Relaxed crystal structures

CuAu2SbS4 (I-42m), relaxed in HSE06:
{"group": "I-42m", "cell": {"a": 5.52, "c": 11.69}, "sites": [["Au", "4d", 0, 0.5, 0.25], ["Cu", "2a", 0, 0, 0], ["Sb", "2b", 0, 0, 0.5], ["S", "8i", 0.2463, 0.2463, 0.1157]]}

Ag2AuSbS4 (I-42m), relaxed in HSE06:
{"group": "I-42m", "cell": {"a": 5.74, "c": 11.766}, "sites": [["Ag", "4d", 0, 0.5, 0.25], ["Au", "2a", 0, 0, 0], ["Sb", "2b", 0, 0, 0.5], ["S", "8i", 0.2621, 0.2621, 0.1172]]}

CuAu2AsS4 (I-42m), relaxed in HSE06:
{"group": "I-42m", "cell": {"a": 5.397, "c": 11.491}, "sites": [["Au", "4d", 0, 0.5, 0.25], ["Cu", "2a", 0, 0, 0], ["As", "2b", 0, 0, 0.5], ["S", "8i", 0.2605, 0.2605, 0.1102]]}
